Relaxed point defects in YTa3N6 (P21/m)

Each is one defect in a periodic cell, named by the atoms that it adds and removes. Nearby atoms may have rearranged, and its site needn't be the most stable one. Unless it was free, the lattice is the bulk crystal's, which may come from another functional.

One N vacancy (N47Ta24Y8, charge +3), loosely relaxed in r2SCAN:
79
Lattice="-5.8451 0 -8.4466 8.5314 -6.3012 0.0015 -8.5314 -6.3012 -0.0015" pbc="T T T"
Ta -8.669 -8.625 -8.35
Ta -0.008 -5.495 -8.35
Ta -8.663 -2.368 -8.349
N -7.139 -10.251 -8.025
N -7.105 -7.077 -7.999
N 1.383 -7.09 -8.027
N -7.087 -3.958 -7.999
N -2.103 -8.634 -7.641
N -2.05 -5.509 -7.619
N -2.106 -2.374 -7.642
Y -5.697 -11.812 -6.804
Y -5.756 -8.651 -6.808
Y -5.582 -5.51 -6.763
Y -5.757 -2.357 -6.812
N -3.689 -10.349 -6.523
N -3.834 -7.096 -6.468
N -3.842 -3.905 -6.471
N -3.686 -0.641 -6.536
N -8.68 -8.653 -6.172
N -0.151 -8.656 -6.167
N -9.107 -5.504 -6.2
N -0.118 -5.501 -6.142
Ta -2.564 -8.652 -5.667
Ta -2.569 -2.402 -5.666
Ta -2.57 -5.522 -5.623
Ta -11.188 -5.515 -5.488
N -6.28 -10.214 -5.029
N 2.256 -7.059 -5.016
Ta -8.419 -7.012 -5.014
N -6.35 -7.036 -5.037
Ta 0.178 -7.04 -4.965
Ta -8.405 -3.894 -4.961
N -6.342 -3.926 -5.035
Ta 0.181 -3.879 -4.951
N -1.852 -7.081 -4.479
N -1.857 -3.931 -4.483
N -1.859 -10.168 -4.373
N -10.377 -7.141 -4.382
N -3.984 -8.65 -3.964
N -3.98 -2.382 -3.962
N -3.972 -5.52 -3.939
N 4.571 -5.523 -3.92
Ta 2.518 -8.729 -3.551
Ta -6.019 -8.726 -3.543
N 0.456 -8.705 -3.467
Ta -6.033 -5.578 -3.54
Ta 2.496 -5.583 -3.493
N -8.079 -5.531 -3.486
N 0.478 -5.54 -3.457
N 0.46 -2.39 -3.467
Ta -3.279 -10.196 -2.763
Ta 5.27 -7.117 -2.755
Ta -3.304 -7.087 -2.713
Ta -3.313 -3.93 -2.708
N -5.651 -7.113 -2.344
N 2.793 -7.12 -2.291
N -5.628 -3.942 -2.344
N 2.817 -3.942 -2.301
N -1.998 -11.826 -1.956
N -1.955 -5.52 -1.969
N -2.054 -8.605 -1.935
N -2.044 -2.431 -1.931
Y -0.213 -10.245 -1.717
Y -0.071 -7.097 -1.697
Y -0.071 -3.946 -1.693
Y -0.205 -0.797 -1.736
N -3.751 -10.226 -0.793
N 4.777 -7.095 -0.795
N -3.831 -6.949 -0.658
N -3.826 -4.07 -0.642
N 1.317 -8.707 -0.452
N 1.319 -2.321 -0.461
N -7.084 -5.5 -0.428
N 1.353 -5.504 -0.435
Ta 2.634 -10.137 -0.156
Ta -5.895 -7.2 -0.158
Ta 2.801 -7.048 -0.08
Ta 2.801 -3.988 -0.082
Ta -2.465 -5.495 -0.017

One N vacancy (N47Ta24Y8, charge +1), loosely relaxed in r2SCAN:
79
Lattice="-5.8451 0 -8.4466 8.5314 -6.3012 0.0015 -8.5314 -6.3012 -0.0015" pbc="T T T"
Ta -8.617 -8.678 -8.356
Ta -0.043 -5.505 -8.385
Ta -8.613 -2.339 -8.371
N -7.161 -10.226 -8.105
N 1.363 -7.113 -8.099
N -7.236 -7.008 -7.996
N -7.227 -4.034 -7.991
N -2.053 -8.65 -7.6
N -2.029 -5.52 -7.575
N -2.055 -2.382 -7.597
N -10.252 -5.512 -7.357
Y -5.82 -8.67 -6.762
Y -5.752 -5.52 -6.797
Y 2.694 -5.514 -6.78
Y -5.821 -2.351 -6.762
N -3.93 -10.236 -6.453
N -3.933 -7.088 -6.457
N -3.934 -3.934 -6.458
N -3.934 -0.782 -6.467
N 0.179 -5.502 -6.291
N -8.456 -8.678 -6.237
N 0.067 -8.639 -6.239
Ta -11.328 -5.526 -5.757
Ta -2.68 -8.677 -5.711
Ta -2.763 -5.537 -5.688
Ta -2.681 -2.388 -5.702
N -6.32 -7.056 -5.008
Ta 0.189 -6.991 -4.986
Ta 0.185 -4.006 -4.972
N -6.318 -3.911 -4.993
N -6.276 -10.219 -4.933
N 2.254 -7.064 -4.936
Ta -8.345 -7.294 -4.804
Ta -8.344 -3.701 -4.817
N -1.849 -10.257 -4.625
N -10.384 -7.073 -4.65
N -1.854 -7.089 -4.624
N -1.858 -3.943 -4.623
N -3.976 -2.352 -3.85
N -3.981 -8.676 -3.835
N -3.999 -5.518 -3.844
N 4.534 -5.511 -3.735
N -8.134 -5.515 -3.643
Ta -5.972 -8.755 -3.473
N 0.408 -8.679 -3.475
Ta 2.565 -8.706 -3.483
Ta -6.1 -5.581 -3.517
Ta 2.502 -5.582 -3.482
N 0.404 -5.515 -3.509
N 0.405 -2.345 -3.484
Ta -3.031 -10.223 -2.789
Ta -3.113 -7.078 -2.787
Ta 5.525 -7.04 -2.774
Ta -3.137 -3.905 -2.79
N -5.986 -3.949 -2.25
N -6.029 -7.091 -2.242
N 2.448 -7.126 -2.198
N 2.462 -3.933 -2.186
N -1.834 -11.829 -1.998
N -1.871 -8.655 -1.98
N -1.898 -5.521 -2.031
N -1.877 -2.384 -1.983
Y -0.009 -7.073 -1.672
Y -0.007 -3.941 -1.662
Y -0.018 -10.23 -1.614
Y -8.535 -7.079 -1.605
N -3.794 -10.244 -0.921
N -3.834 -7.119 -0.928
N 4.726 -7.094 -0.929
N -3.823 -3.922 -0.918
N 1.33 -8.703 -0.328
N -7.123 -5.503 -0.313
N 1.311 -5.516 -0.33
N 1.324 -2.332 -0.33
Ta 2.729 -10.212 -0.092
Ta -5.806 -7.146 -0.091
Ta 2.74 -7.082 -0.109
Ta -2.648 -5.508 -0.098
Ta 2.744 -3.975 -0.099

One N vacancy (N47Ta24Y8, charge -1), loosely relaxed in r2SCAN:
79
Lattice="-5.8451 0 -8.4466 8.5314 -6.3012 0.0015 -8.5314 -6.3012 -0.0015" pbc="T T T"
Ta -8.544 -8.633 -8.368
Ta -0.08 -5.498 -8.399
Ta -8.545 -2.365 -8.351
Ta -8.54 -5.506 -8.336
N -7.18 -10.279 -8.105
N -7.116 -7.077 -8.138
N 1.36 -7.062 -8.102
N -7.114 -3.944 -8.138
N -2.129 -5.508 -7.705
N -2.018 -8.689 -7.53
N -10.553 -8.647 -7.543
N -10.545 -5.515 -7.505
Y -5.835 -8.657 -6.784
Y 2.673 -5.515 -6.784
Y -5.836 -2.37 -6.79
Y -5.815 -5.505 -6.742
N -3.937 -7.058 -6.496
N -3.946 -3.956 -6.488
N -3.996 -10.235 -6.427
N -4 -0.773 -6.434
N 0.22 -8.666 -6.261
N -8.303 -8.637 -6.281
N -8.266 -5.496 -6.277
N -0.043 -5.508 -6.233
Ta -2.813 -8.694 -5.659
Ta -11.368 -5.552 -5.676
Ta -2.632 -5.533 -5.744
Ta -2.817 -2.397 -5.661
Ta 0.191 -7.075 -4.986
Ta -8.319 -7.02 -4.966
Ta -8.32 -3.916 -4.964
Ta 0.197 -3.854 -5.006
N -6.296 -10.232 -4.923
N -6.241 -7.093 -4.93
N 2.241 -7.058 -4.917
N -6.243 -3.91 -4.919
N -1.849 -10.243 -4.665
N -10.379 -7.088 -4.665
N -1.871 -7.11 -4.63
N -1.868 -3.922 -4.64
N -3.994 -8.677 -3.792
N -3.972 -5.515 -3.841
N 4.529 -5.51 -3.767
N -4.003 -2.352 -3.814
Ta -6.074 -8.717 -3.461
N 0.419 -8.686 -3.516
Ta 2.471 -8.722 -3.459
Ta -6.022 -5.567 -3.485
N -8.098 -5.524 -3.524
N 0.402 -5.536 -3.5
N 0.409 -2.365 -3.527
Ta 2.431 -5.572 -3.421
Ta -3.014 -10.228 -2.776
Ta -3.12 -7.064 -2.769
Ta 5.51 -7.071 -2.773
Ta -3.109 -3.932 -2.753
N -6.005 -7.098 -2.187
N -6.006 -3.951 -2.18
N 2.42 -7.067 -2.118
N 2.412 -3.965 -2.137
N -1.855 -11.824 -2.021
N -1.854 -8.656 -2.004
N -1.891 -5.515 -2.019
N -1.864 -2.386 -2.015
Y -8.517 -7.072 -1.651
Y -0.057 -7.127 -1.708
Y -0.052 -3.903 -1.712
Y 0.016 -10.25 -1.646
N -3.78 -10.206 -0.925
N -3.789 -7.077 -0.877
N 4.753 -7.132 -0.916
N -3.788 -3.944 -0.872
N 1.326 -8.696 -0.317
N -7.207 -5.512 -0.327
N 1.321 -2.322 -0.324
Ta 2.74 -10.293 -0.08
Ta 2.792 -7.226 -0.064
Ta -5.792 -7.052 -0.087
Ta 2.783 -3.811 -0.077

One N vacancy (N47Ta24Y8, charge +2, atomic moments summing to 0.8 μB), loosely relaxed in r2SCAN:
79
Lattice="-5.8451 0 -8.4466 8.5314 -6.3012 0.0015 -8.5314 -6.3012 -0.0015" pbc="T T T"
Ta -8.619 -8.66 -8.37
Ta -0.053 -5.497 -8.4
Ta -8.612 -2.341 -8.379
N -7.17 -10.235 -8.082
N 1.356 -7.108 -8.077
N -7.241 -7.017 -7.98
N -7.226 -4.027 -7.979
N -2.053 -8.647 -7.613
N -2.039 -5.519 -7.606
N -2.058 -2.38 -7.617
N -10.277 -5.505 -7.378
Y -5.797 -8.662 -6.766
Y -5.739 -5.513 -6.797
Y 2.7 -5.51 -6.784
Y -5.797 -2.352 -6.764
N -3.919 -10.232 -6.454
N -3.908 -7.083 -6.455
N -3.907 -3.932 -6.457
N -3.926 -0.781 -6.47
N 0.097 -5.505 -6.268
N -8.522 -8.679 -6.213
N 0.02 -8.644 -6.212
Ta -11.33 -5.531 -5.752
Ta -2.648 -8.681 -5.709
Ta -2.725 -5.538 -5.704
Ta -2.644 -2.392 -5.708
N -6.323 -7.043 -5.017
Ta 0.184 -7.001 -4.997
Ta 0.186 -3.991 -4.99
N -6.311 -3.904 -4.99
N -6.287 -10.208 -4.948
N 2.249 -7.057 -4.945
Ta -8.347 -7.277 -4.799
Ta -8.348 -3.72 -4.804
N -1.848 -10.264 -4.618
N -10.381 -7.057 -4.645
N -1.852 -7.087 -4.601
N -1.857 -3.942 -4.593
N -3.995 -5.52 -3.852
N -3.97 -2.347 -3.861
N -3.976 -8.682 -3.845
N 4.533 -5.513 -3.743
N -8.13 -5.513 -3.619
Ta -5.971 -8.759 -3.476
N 0.412 -8.692 -3.472
Ta 2.573 -8.728 -3.486
Ta -6.085 -5.587 -3.518
Ta 2.49 -5.603 -3.474
N 0.407 -5.517 -3.509
N 0.407 -2.332 -3.484
Ta -3.05 -10.23 -2.791
Ta -3.13 -7.079 -2.796
Ta 5.515 -7.045 -2.775
Ta -3.153 -3.907 -2.806
N -6.002 -7.096 -2.25
N 2.462 -7.128 -2.209
N -5.953 -3.949 -2.247
N 2.483 -3.934 -2.204
N -1.847 -11.828 -1.994
N -1.88 -8.658 -1.971
N -1.902 -5.526 -2.022
N -1.882 -2.38 -1.977
Y -0.023 -7.078 -1.667
Y -0.022 -3.937 -1.66
Y -0.021 -10.23 -1.598
Y -8.54 -7.077 -1.598
N -3.793 -10.246 -0.917
N -3.827 -7.114 -0.921
N 4.729 -7.096 -0.924
N -3.809 -3.924 -0.912
N 1.328 -8.699 -0.332
N -7.125 -5.502 -0.321
N 1.304 -5.511 -0.342
N 1.323 -2.332 -0.339
Ta 2.75 -10.229 -0.084
Ta -5.799 -7.139 -0.091
Ta 2.74 -7.096 -0.11
Ta -2.651 -5.501 -0.099
Ta 2.742 -3.974 -0.103

One Y vacancy (N48Ta24Y7, charge -3), loosely relaxed in r2SCAN:
79
Lattice="-5.8451 0 -8.4466 8.5314 -6.3012 0.0015 -8.5314 -6.3012 -0.0015" pbc="T T T"
Ta -8.585 -8.647 -8.382
Ta 0.03 -5.484 -8.362
Ta -8.604 -2.337 -8.4
Ta -8.553 -5.489 -8.298
N -7.267 -10.212 -8.079
N -7.156 -7.153 -8.063
N 1.241 -7.124 -8.072
N -7.158 -3.884 -8.071
N -2.059 -8.635 -7.66
N -2.055 -5.526 -7.721
N -10.58 -8.694 -7.647
N -10.543 -5.507 -7.456
Y -5.767 -8.847 -6.787
Y -5.775 -2.177 -6.802
Y -5.766 -5.509 -6.749
N -3.829 -7.065 -6.454
N -3.829 -3.949 -6.458
N -3.865 -10.146 -6.429
N -3.876 -0.869 -6.43
N -0.13 -8.655 -6.158
N -8.614 -8.643 -6.16
N -8.275 -5.496 -6.219
N -0.238 -5.469 -6.152
Ta -2.608 -5.513 -5.758
Ta -3.073 -11.824 -5.71
Ta -2.55 -8.675 -5.705
Ta -2.561 -2.364 -5.693
N -6.255 -7.083 -4.956
Ta -8.322 -6.996 -4.969
Ta 0.147 -6.992 -4.991
N -6.264 -3.842 -5.007
N -6.33 -10.187 -4.908
N 2.191 -7.096 -4.933
Ta -8.341 -3.878 -4.941
Ta 0.157 -3.878 -4.931
N -1.839 -10.284 -4.599
N -10.372 -7.021 -4.63
N -1.852 -7.086 -4.507
N -1.869 -3.914 -4.49
N -3.968 -5.519 -3.897
N -3.971 -2.316 -3.862
N -3.965 -8.697 -3.84
N 4.518 -5.51 -3.781
Ta 2.451 -5.623 -3.58
Ta -6.059 -8.794 -3.46
Ta 2.487 -8.726 -3.507
Ta -5.998 -5.627 -3.463
N -8.053 -5.534 -3.463
N 0.391 -5.529 -3.495
N 0.431 -8.756 -3.436
N 0.429 -2.347 -3.438
Ta -3.071 -10.185 -2.799
Ta -3.19 -7.06 -2.756
Ta 5.5 -7.09 -2.779
Ta -3.241 -3.916 -2.777
N -5.773 -7.125 -2.251
N -5.73 -3.941 -2.286
N 2.452 -7.078 -2.227
N 2.48 -3.98 -2.201
N -1.846 -11.835 -1.965
N -1.907 -8.66 -1.986
N -1.942 -5.53 -1.969
N -1.923 -2.373 -1.995
Y -0.06 -7.094 -1.664
Y -0.029 -10.256 -1.609
Y -8.547 -7.08 -1.62
Y -0.073 -3.941 -1.649
N 4.692 -7.103 -0.968
N -3.811 -10.247 -0.948
N -3.774 -7.044 -0.818
N -3.767 -3.994 -0.824
N -7.068 -5.51 -0.471
N 1.303 -8.742 -0.361
N 1.302 -2.281 -0.358
N 1.266 -5.509 -0.33
Ta 2.773 -10.298 -0.073
Ta -5.766 -7.076 -0.067
Ta 2.727 -7.107 -0.139
Ta 2.747 -3.968 -0.127

One Ta vacancy (N48Ta23Y8, charge -5), loosely relaxed in r2SCAN:
79
Lattice="-5.8451 0 -8.4466 8.5314 -6.3012 0.0015 -8.5314 -6.3012 -0.0015" pbc="T T T"
Ta -8.592 -8.651 -8.39
Ta -8.591 -5.499 -8.36
Ta -0.023 -5.489 -8.394
Ta -8.592 -2.325 -8.405
N -7.147 -10.278 -8.076
N -7.16 -7.082 -8.102
N 1.386 -7.088 -8.083
N -7.155 -3.967 -8.108
N -10.598 -5.532 -7.709
N -2.031 -8.662 -7.598
N -2.041 -5.534 -7.628
N -2.035 -2.381 -7.576
Y -5.879 -8.63 -6.793
Y -5.802 -5.505 -6.77
Y -5.884 -2.39 -6.806
Y -5.642 -11.807 -6.725
N -4.039 -10.05 -6.53
N -4.05 -0.971 -6.527
N -3.928 -7.065 -6.423
N -3.928 -3.971 -6.429
N -8.386 -5.484 -6.259
N -8.359 -8.639 -6.249
N 0.152 -8.648 -6.247
N 0.004 -5.493 -6.214
Ta -2.846 -8.778 -5.757
Ta -2.644 -5.496 -5.735
Ta -2.854 -2.222 -5.734
Ta -8.436 -6.967 -4.973
N -6.281 -7.04 -4.952
Ta 0.159 -6.999 -4.961
N 2.259 -7.029 -4.953
Ta -8.421 -3.855 -4.991
Ta 0.179 -3.827 -4.979
N -6.272 -10.207 -4.943
N -6.274 -3.911 -4.944
N -1.85 -7.051 -4.579
N -1.846 -3.954 -4.581
N -1.815 -10.081 -4.519
N -10.352 -7.212 -4.544
N -4.01 -8.656 -3.779
N -4 -5.502 -3.773
N -4.009 -2.346 -3.771
N 4.493 -5.477 -3.593
Ta 2.465 -8.849 -3.46
N 0.432 -8.677 -3.493
Ta -6.052 -5.678 -3.487
Ta 2.492 -5.688 -3.456
N 0.417 -5.553 -3.479
N -8.121 -5.549 -3.498
N 0.429 -2.41 -3.497
Ta -6.057 -8.816 -3.448
Ta -2.995 -10.155 -2.897
Ta 5.57 -6.937 -2.876
Ta -3.041 -6.976 -2.797
Ta -3.039 -3.821 -2.806
N -6.027 -7.119 -2.179
N 2.471 -7.141 -2.183
N -6.031 -3.982 -2.172
N 2.472 -3.966 -2.176
N -1.802 -11.842 -1.988
N -1.846 -8.678 -1.957
N -1.868 -5.545 -1.989
N -1.832 -2.409 -1.978
Y -0.011 -7.107 -1.653
Y -0.009 -3.961 -1.655
Y 0.007 -10.239 -1.626
Y -8.509 -7.12 -1.625
N -3.768 -10.252 -0.895
N -3.776 -7.142 -0.906
N 4.761 -7.112 -0.926
N -3.762 -3.921 -0.905
N 1.277 -2.422 -0.35
N 1.265 -8.612 -0.347
N -7.245 -5.524 -0.315
N 1.303 -5.523 -0.321
Ta 2.725 -7.133 -0.118
Ta 2.735 -3.959 -0.104
Ta 2.78 -10.324 -0.033
Ta -5.754 -7.075 -0.042

One interstitial N atom (N49Ta24Y8, charge +1), loosely relaxed in r2SCAN:
81
Lattice="-5.8451 0 -8.4466 8.5314 -6.3012 0.0015 -8.5314 -6.3012 -0.0015" pbc="T T T"
Ta -0.047 -5.516 -8.378
Ta -8.585 -2.399 -8.371
Ta -8.565 -5.612 -8.311
N -7.13 -10.287 -8.16
N -7.036 -7.05 -8.181
N 1.381 -7.09 -8.111
N -7.134 -3.933 -8.122
N -2.048 -8.689 -7.572
N -2.057 -5.502 -7.594
N -10.583 -5.539 -7.535
N -10.403 -8.451 -7.276
N -9.23 -7.749 -6.874
Y -5.792 -8.619 -6.822
Y -5.79 -5.485 -6.795
Y 2.69 -5.484 -6.806
Y -5.883 -2.331 -6.812
N -3.96 -10.23 -6.454
N -3.919 -7.067 -6.482
N -3.933 -3.879 -6.489
N -4.012 -0.757 -6.408
N -8.273 -8.685 -6.295
N 0.12 -8.659 -6.235
N 0.058 -5.496 -6.22
N -8.298 -5.4 -6.244
Ta -2.738 -8.664 -5.671
Ta -11.341 -5.506 -5.686
Ta -2.648 -5.511 -5.683
Ta -3.012 -2.381 -5.529
N -6.309 -10.151 -5.009
Ta 0.211 -7.118 -5.024
Ta -8.432 -7.045 -5.001
N -6.285 -7.026 -4.989
N 2.239 -7.016 -4.959
Ta -8.349 -3.948 -4.959
N -6.26 -3.863 -4.952
Ta 0.171 -3.998 -4.891
N -1.846 -7.075 -4.65
N -1.883 -10.228 -4.609
N -10.413 -7.058 -4.566
N -1.873 -3.884 -4.636
N -3.997 -8.626 -3.879
N -3.976 -5.502 -3.858
N 4.523 -5.5 -3.827
N -4.023 -2.35 -3.771
Ta 2.446 -8.776 -3.453
Ta -6.068 -8.725 -3.54
N 0.423 -8.624 -3.488
Ta -6.046 -5.628 -3.535
Ta 2.488 -5.604 -3.478
N -8.127 -5.498 -3.522
N 0.42 -5.45 -3.487
N 0.401 -2.341 -3.502
Ta -3.233 -10.17 -2.802
Ta -3.086 -7.009 -2.768
Ta 5.416 -7.006 -2.73
Ta -3.162 -3.918 -2.701
N 2.679 -3.908 -2.276
N -6.022 -7.076 -2.24
N 2.586 -7.064 -2.212
N -5.926 -3.963 -2.216
N -1.937 -11.829 -2.008
N -1.904 -8.656 -2.04
N -1.908 -5.511 -2.032
N -1.935 -2.383 -1.99
Y -0.046 -10.234 -1.697
Y -8.566 -7.06 -1.711
Y 0.017 -7.056 -1.688
Y -0.076 -3.898 -1.668
N -3.793 -10.217 -0.851
N -3.833 -7.105 -0.937
N 4.744 -7.112 -0.837
N -3.783 -4.002 -0.82
N 1.346 -8.66 -0.378
N -7.188 -5.517 -0.357
N 1.374 -5.437 -0.4
N 1.426 -2.359 -0.321
Ta 2.747 -10.284 -0.081
Ta -2.62 -8.706 -0.071
Ta 2.771 -7.163 -0.07
Ta -5.827 -7.084 -0.116
Ta 2.699 -4.022 -0.113

One interstitial N atom (N49Ta24Y8, charge +3), loosely relaxed in r2SCAN:
81
Lattice="-5.8451 0 -8.4466 8.5314 -6.3012 0.0015 -8.5314 -6.3012 -0.0015" pbc="T T T"
Ta -8.597 -8.647 -8.388
Ta -8.603 -5.483 -8.401
Ta -0.002 -5.435 -8.383
Ta -8.526 -2.405 -8.377
N 1.479 -7.095 -8.296
N -5.597 -0.788 -8.212
N -7.141 -3.995 -8.052
N -7.136 -10.197 -8.043
N -7.193 -7.098 -8.001
N -10.682 -8.661 -7.734
N -10.687 -5.503 -7.732
N -1.999 -5.514 -7.554
N -1.994 -8.651 -7.546
Y -5.754 -8.653 -6.806
Y -5.761 -5.511 -6.814
Y 2.813 -5.471 -6.584
Y -5.702 -2.378 -6.561
N -3.878 -10.219 -6.504
N -3.876 -3.932 -6.496
N -3.901 -7.071 -6.432
N -3.749 -0.781 -6.37
N -8.748 -8.7 -6.213
N 0.199 -8.62 -6.228
N 0.173 -5.554 -6.235
N -8.735 -5.448 -6.23
Ta -11.112 -5.546 -5.703
Ta -2.572 -2.349 -5.709
Ta -2.728 -8.658 -5.598
Ta -2.727 -5.56 -5.619
Ta -8.345 -7.039 -5.128
N -6.317 -7.06 -5.01
Ta 0.188 -3.936 -4.964
N -6.268 -10.202 -4.921
Ta 0.264 -7.043 -4.948
N 2.291 -7.05 -4.885
Ta -8.335 -3.857 -4.945
N -6.261 -3.934 -4.883
N -1.833 -10.194 -4.559
N -1.841 -7.087 -4.57
N -1.833 -3.973 -4.566
N -10.356 -7.079 -4.476
N -3.993 -8.67 -3.887
N -3.993 -5.515 -3.88
N 4.532 -5.481 -3.889
N -3.995 -2.41 -3.876
N -8.098 -5.51 -3.583
N 0.44 -2.404 -3.558
Ta -6.068 -8.727 -3.478
N 0.465 -8.678 -3.452
Ta -6.062 -5.586 -3.514
N 0.46 -5.526 -3.457
Ta 2.5 -8.79 -3.351
Ta 2.509 -5.534 -3.397
Ta -3.038 -10.226 -2.768
Ta -3.201 -7.08 -2.813
Ta 5.217 -7.087 -2.787
Ta -3.021 -3.928 -2.787
N -5.843 -7.095 -2.246
N 2.873 -7.103 -2.228
Y -8.782 -7.087 -2.074
N -6.047 -4.052 -2.103
N 2.514 -3.854 -2.119
N -1.954 -11.779 -2.028
N -1.908 -8.679 -1.988
N -1.911 -5.514 -1.993
N -1.933 -2.41 -2.023
Y -0.024 -10.278 -1.621
Y -0.112 -7.084 -1.646
Y -0.015 -3.905 -1.625
N -3.735 -7.086 -0.881
N 4.773 -3.969 -0.858
N -3.758 -3.895 -0.868
N 4.849 -7.09 -0.774
N 1.368 -8.605 -0.364
N 1.371 -5.555 -0.361
N -7.603 -5.905 -0.348
N 0.947 -1.988 -0.336
Ta -5.704 -7.089 -0.162
Ta 2.777 -7.102 -0.07
Ta 2.85 -10.081 -0.006
Ta 2.837 -4.092 -0.005

One interstitial N atom (N49Ta24Y8, charge -1), loosely relaxed in r2SCAN:
81
Lattice="-5.8451 0 -8.4466 8.5314 -6.3012 0.0015 -8.5314 -6.3012 -0.0015" pbc="T T T"
Ta -8.601 -2.335 -8.363
Ta -8.576 -8.656 -8.338
Ta -8.616 -5.5 -8.347
Ta -0.074 -5.486 -8.33
Ta -3.086 -3.858 -8.341
N -7.141 -10.24 -8.07
N 1.375 -7.156 -8.068
N -7.178 -7.132 -8.075
N -7.176 -3.93 -8.068
N -2.11 -8.644 -7.629
N -10.581 -5.511 -7.554
N -10.58 -8.593 -7.537
N -2.048 -5.563 -7.516
Y -5.767 -8.699 -6.784
Y -5.889 -5.537 -6.753
Y -5.771 -2.378 -6.795
Y 2.659 -5.534 -6.743
N -3.94 -7.077 -6.457
N -3.935 -3.939 -6.451
N -3.938 -10.258 -6.437
N -3.96 -0.764 -6.44
N -8.519 -8.679 -6.163
N -0.069 -8.666 -6.194
N -8.386 -5.515 -6.237
N 0.162 -5.502 -6.221
Ta -2.799 -5.576 -5.688
Ta -11.385 -5.536 -5.708
Ta -2.601 -8.679 -5.64
Ta -2.612 -2.379 -5.573
N -6.297 -10.258 -4.961
N -6.287 -7.086 -5.001
Ta -8.33 -6.975 -4.99
Ta 0.201 -6.973 -4.97
N -6.311 -3.961 -4.99
N 2.237 -7.142 -4.936
Ta 0.221 -3.855 -4.897
Ta -8.386 -3.848 -4.935
N -1.891 -10.277 -4.577
N -10.376 -7.071 -4.601
N -1.844 -7.048 -4.599
N -1.873 -3.957 -4.56
N -3.91 -8.566 -3.995
N -4.012 -5.51 -3.851
N -3.975 -2.362 -3.875
N 4.502 -5.611 -3.827
Ta 2.486 -8.637 -3.55
N 0.4 -8.763 -3.473
Ta -5.986 -8.606 -3.545
N -8.111 -5.578 -3.474
N 0.414 -5.574 -3.474
Ta -6.05 -5.468 -3.469
N 0.493 -2.455 -3.406
Ta 2.482 -5.488 -3.275
Ta -3.26 -10.187 -2.782
Ta -3.231 -3.91 -2.761
Ta -3.185 -7.057 -2.741
Ta 5.474 -7.031 -2.737
N 3.266 -3.756 -2.524
N -5.862 -7.059 -2.252
N 2.481 -7.258 -2.189
N -5.86 -3.945 -2.249
N -1.926 -11.843 -1.97
N -1.998 -8.682 -1.985
N -1.968 -5.536 -1.983
N -1.932 -2.389 -1.984
Y -0.11 -7.193 -1.69
Y -0.095 -10.289 -1.647
Y -0.166 -3.993 -1.628
Y -0.013 -0.836 -1.647
N 1.96 -5.049 -1.288
N 4.719 -7.073 -0.876
N -3.802 -7.091 -0.83
N -3.798 -3.946 -0.83
N 4.78 -3.961 -0.73
N 1.104 -5.719 -0.361
N -7.216 -5.528 -0.373
N 1.357 -2.372 -0.364
N 1.285 -8.75 -0.346
Ta 2.708 -10.24 -0.085
Ta -5.787 -7.069 -0.084
Ta 2.737 -7.108 -0.1

One interstitial N atom (N49Ta24Y8, charge -3), loosely relaxed in r2SCAN:
81
Lattice="-5.8451 0 -8.4466 8.5314 -6.3012 0.0015 -8.5314 -6.3012 -0.0015" pbc="T T T"
Ta -0.008 -5.48 -8.356
Ta -8.632 -8.601 -8.304
Ta -8.641 -5.534 -8.306
Ta -8.537 -2.354 -8.344
N -7.14 -10.244 -8.138
N -7.19 -7.085 -8.106
N 1.406 -7.09 -8.125
N -7.143 -3.935 -8.135
N -2.139 -2.501 -7.656
N -2.035 -8.663 -7.558
N -2.034 -5.503 -7.567
N -10.654 -5.357 -7.634
Y -5.845 -8.667 -6.797
Y -5.849 -5.485 -6.819
Y 2.742 -5.505 -6.791
Y -5.792 -2.353 -6.77
N -3.981 -10.19 -6.468
N -3.97 -7.067 -6.453
N -3.962 -3.95 -6.47
N -9.832 -7.105 -6.419
N -3.963 -0.77 -6.431
N -8.21 -8.863 -6.287
N -8.224 -5.305 -6.275
N 0.216 -8.625 -6.233
N 0.2 -5.529 -6.239
Ta -2.824 -8.73 -5.699
Ta -11.164 -5.638 -5.684
Ta -2.811 -5.482 -5.71
Ta -2.642 -2.262 -5.684
Ta -8.461 -7.071 -5.054
N -6.311 -7.043 -5.016
Ta 0.169 -7.048 -4.956
Ta -8.33 -3.888 -4.973
Ta 0.204 -3.931 -4.958
N -6.229 -10.231 -4.919
N 2.282 -7.034 -4.947
N -6.23 -3.88 -4.928
N -1.854 -10.242 -4.677
N -1.849 -3.909 -4.669
N -1.86 -7.074 -4.642
N -10.431 -7.072 -4.283
N -3.996 -8.66 -3.811
N -3.996 -5.506 -3.817
N 4.549 -5.47 -3.804
N -3.986 -2.39 -3.802
Ta -6.074 -5.66 -3.556
Ta -6.061 -8.78 -3.483
N 0.448 -8.633 -3.459
N 0.439 -5.554 -3.463
Ta 2.507 -5.632 -3.51
N -8.121 -5.516 -3.533
N 0.414 -2.368 -3.529
Ta 2.483 -8.798 -3.447
Ta -3.112 -7.05 -2.79
Ta 5.266 -7.071 -2.763
Ta -3.05 -10.215 -2.715
Ta -3.049 -3.904 -2.728
N -6.018 -7.098 -2.236
N 2.715 -7.097 -2.212
N -6.035 -3.986 -2.206
N 2.495 -3.932 -2.198
N -1.908 -11.78 -1.975
N -1.898 -8.662 -2
N -1.901 -5.522 -2.004
N -1.901 -2.398 -1.975
Y -0.011 -10.237 -1.667
Y -8.625 -7.077 -1.734
Y -0.01 -3.925 -1.654
Y -0.037 -7.079 -1.644
N -3.841 -7.087 -0.901
N 4.73 -3.957 -0.886
N -3.8 -3.923 -0.891
N 4.784 -7.091 -0.794
N 1.307 -8.604 -0.363
N 1.291 -5.552 -0.36
N -7.238 -5.525 -0.359
N 1.288 -2.322 -0.358
Ta 2.734 -10.222 -0.141
Ta -5.85 -7.115 -0.117
Ta 2.762 -7.111 -0.064
Ta 2.742 -4.008 -0.128
